Relaxed surfaces of N3Hf4Zn2 (P-3m1)

Miller indices refer to the conventional cell with roughly a = 3.2 Å, c = 14.0 Å. A slab's termination, or an adsorbate's site, needn't be the most stable one. Unless it was free, the lattice is the bulk crystal's, which may come from another functional.

A (0001) slab (4 Hf, 3 N and 2 Zn atoms), relaxed in RPBE:
9
Lattice="3.222 0 0 -1.611 2.7903 0 0 0 27.3909" pbc="T T F"
Zn 1.611 0.93 7.554
Hf 0 0 9.75
N 0 1.86 11.056
Hf 1.611 0.93 12.332
N 0 0 13.695
Hf 0 1.86 15.059
N 1.611 0.93 16.335
Hf 0 0 17.641
Zn 0 1.86 19.837

A (0001) slab with H added as an adsorbate (1 H, 16 Hf, 12 N and 8 Zn atoms), relaxed in RPBE with the first 20 atoms held:
37
Lattice="6.444 0 0 -3.222 5.5807 0 0 0 27.3909" pbc="T T F"
Zn 1.611 0.93 6.304
Zn 4.833 0.93 6.304
Zn 0 3.72 6.304
Zn 3.222 3.72 6.304
Hf 0 0 8.5
Hf 3.222 0 8.5
Hf -1.611 2.79 8.5
Hf 1.611 2.79 8.5
N 0 1.86 9.806
N 3.222 1.86 9.806
N -1.611 4.651 9.806
N 1.611 4.651 9.806
Hf 1.611 0.93 11.082
Hf 4.833 0.93 11.082
Hf 0 3.72 11.082
Hf 3.222 3.72 11.082
N 0 0 12.445
N 3.222 0 12.445
N -1.611 2.79 12.445
N 1.611 2.79 12.445
Hf 0.003 1.862 13.816
Hf 3.219 1.861 13.816
Hf 1.611 4.648 13.816
Hf -1.61 4.651 13.803
N 4.833 0.93 15.076
N 1.61 0.958 15.085
N 0.024 3.706 15.085
N 3.199 3.707 15.083
Hf -1.611 2.795 16.352
Hf -3.218 5.578 16.352
Hf -0.006 5.577 16.352
Hf 1.612 2.791 16.528
Zn -1.607 4.653 18.534
Zn -0.192 1.749 18.588
Zn 3.448 1.737 18.589
H 1.597 2.782 18.601
Zn 1.617 4.908 18.589

A (0001) slab (16 Hf, 12 N and 8 Zn atoms), relaxed in RPBE with the first 20 atoms held:
36
Lattice="6.444 0 0 -3.222 5.5807 0 0 0 27.3909" pbc="T T F"
Zn 1.611 0.93 6.304
Zn 4.833 0.93 6.304
Zn 0 3.72 6.304
Zn 3.222 3.72 6.304
Hf 0 0 8.5
Hf 3.222 0 8.5
Hf -1.611 2.79 8.5
Hf 1.611 2.79 8.5
N 0 1.86 9.806
N 3.222 1.86 9.806
N -1.611 4.651 9.806
N 1.611 4.651 9.806
Hf 1.611 0.93 11.082
Hf 4.833 0.93 11.082
Hf 0 3.72 11.082
Hf 3.222 3.72 11.082
N 0 0 12.445
N 3.222 0 12.445
N -1.611 2.79 12.445
N 1.611 2.79 12.445
Hf 0 1.86 13.812
Hf 3.222 1.86 13.812
Hf -1.611 4.651 13.812
Hf 1.611 4.651 13.812
N 1.611 0.93 15.089
N 4.833 0.93 15.089
N 0 3.72 15.087
N 3.222 3.721 15.089
Hf 0 0 16.392
Hf 3.222 0.001 16.395
Hf 1.612 2.789 16.394
Hf 4.832 2.789 16.394
Zn 0 1.876 18.582
Zn 3.222 1.858 18.588
Zn -1.597 4.641 18.583
Zn 1.597 4.641 18.583
